Relaxed structures: Pa-3 SrN2O6(100) on P-4m2 Ga2AsP(001) [zincblende (100)]

1 cell of SrN2O6(100) on 4 of Ga2AsP(001), with [001] along [010]; the film is strained by +1.8% and +1.8% in the plane and −2.0% along its normal. The learned potential PET-MAD placed the film on the substrate, for up to three pairs of terminations. DFT then relaxed up to 6 Å on each side of the interface, with the rest of the substrate held and the rest of the film rigid, and the same atoms of each slab alone.

The interface (As16Ga32N20O60P16Sr10), relaxed in r2SCAN+rVV10:
154
Lattice="0 7.8245 0 -7.8245 0 0 0 0 56" pbc="T T F"
Ga -3.915 1.956 7.488
Ga -0.003 5.868 7.488
P -6.097 1.96 7.604
P -1.734 1.958 7.602
P -5.646 5.87 7.602
P -2.185 5.872 7.604
Ga -5.87 0.002 9.03
Ga -1.961 0.001 9.033
Ga -5.873 3.914 9.033
Ga -1.958 3.914 9.03
As -0.003 0.003 10.493
As -3.916 3.915 10.493
As -0.002 3.91 10.495
As -3.914 7.822 10.495
Ga -3.912 1.956 11.918
Ga 0 1.956 11.918
Ga -3.912 5.868 11.918
Ga 0 5.868 11.918
P -5.868 1.956 13.26
P -1.956 1.956 13.26
P -5.868 5.868 13.26
P -1.956 5.868 13.26
Ga -5.868 0 14.601
Ga -1.956 0 14.601
Ga -5.868 3.912 14.601
Ga -1.956 3.912 14.601
As -3.912 0 16.04
As 0 0 16.04
As -3.912 3.912 16.04
As 0 3.912 16.04
Ga -3.912 1.956 17.479
Ga 0 1.956 17.479
Ga -3.912 5.868 17.479
Ga 0 5.868 17.479
P -5.868 1.956 18.821
P -1.956 1.956 18.821
P -5.868 5.868 18.821
P -1.956 5.868 18.821
Ga -5.868 0 20.162
Ga -1.956 0 20.162
Ga -5.868 3.912 20.162
Ga -1.956 3.912 20.162
As -3.912 0 21.601
As 0 0 21.601
As -3.912 3.912 21.601
As 0 3.912 21.601
Ga -7.812 1.957 23.024
Ga -3.92 5.867 23.037
Ga -3.91 1.956 23.052
Ga -7.818 5.867 23.057
P -1.925 1.948 24.359
P -5.884 1.965 24.394
P -5.853 5.87 24.414
P -1.973 5.862 24.374
Ga -1.978 3.897 25.711
Ga -1.952 7.821 25.717
Ga -5.872 0.018 25.766
Ga -5.838 3.905 25.784
As -3.877 0.334 27.247
As -3.857 3.544 27.263
As -0.04 4.216 27.281
As -0.026 7.447 27.277
Ga -0.055 1.912 27.535
Ga -3.944 5.848 27.64
O -5.623 5.601 29.14
O -3.65 6.129 29.897
O -5.885 0.587 30.121
O -7.467 2.077 30.063
N -4.865 5.847 30.118
N -6.264 1.759 30.269
O -5.442 2.66 30.601
Sr -3.387 0.837 30.848
O -2.029 3.157 30.829
O -1.198 6.99 30.816
Sr -7.547 4.593 30.879
O -5.305 5.807 31.262
N -2.439 3.554 31.948
N -0.745 7.41 31.907
O -1.213 0.635 32.421
O -3.379 2.96 32.518
O -1.903 4.543 32.496
O -7.654 6.793 32.491
O -5.147 0.584 32.866
O -7.276 2.793 33.032
O -3.58 6.932 33.116
O -5.928 4.471 33.243
N -4.673 7.424 33.478
N -6.296 3.341 33.603
O -5.295 6.93 34.443
O -5.7 2.756 34.531
Sr -7.472 0.705 34.664
Sr -3.559 4.617 34.663
O -1.766 2.414 34.81
O -1.452 6.339 34.823
N -2.334 1.919 35.816
N -0.883 5.841 35.826
O -3.373 2.46 36.288
O -7.67 6.38 36.299
O -1.865 0.881 36.36
O -1.349 4.806 36.37
O -5.78 0.877 36.733
O -5.258 4.803 36.723
O -7.291 2.458 36.806
O -3.753 6.378 36.794
N -6.251 1.915 37.277
N -4.79 5.837 37.269
O -5.682 2.41 38.281
O -5.361 6.336 38.269
Sr -3.56 0.705 38.427
Sr -7.471 4.617 38.428
O -1.755 2.9 38.587
O -1.45 6.809 38.588
N -2.329 3.391 39.591
N -0.884 7.308 39.592
O -1.35 0.523 40.134
O -3.368 2.851 40.065
O -1.858 4.43 40.129
O -7.667 6.767 40.06
O -5.261 0.527 40.488
O -5.774 4.435 40.492
O -7.286 2.855 40.559
O -3.753 6.771 40.563
N -6.243 3.393 41.029
N -4.791 7.315 41.032
O -5.671 2.903 42.035
O -5.359 6.813 42.035
Sr -7.472 0.705 42.193
Sr -3.559 4.617 42.191
O -1.766 2.414 42.339
O -1.452 6.339 42.352
N -2.325 1.909 43.333
N -0.889 5.823 43.336
O -1.864 0.857 43.84
O -3.344 2.44 43.823
O -1.349 4.776 43.844
O -7.69 6.351 43.824
O -7.211 2.444 44.339
O -3.815 6.35 44.348
O -5.75 0.851 44.352
O -5.285 4.766 44.353
N -6.251 1.864 44.893
N -4.775 5.772 44.901
Sr -3.459 0.664 45.934
Sr -7.564 4.578 45.935
O -5.796 2.286 45.98
O -5.234 6.195 45.983
O -1.571 2.588 46.177
O -1.623 6.51 46.172
N -2.077 3.075 47.248
N -1.12 6.995 47.247
O -3.18 2.657 47.63
O -0.028 6.57 47.634
O -1.752 0.047 47.845
O -1.445 3.955 47.849
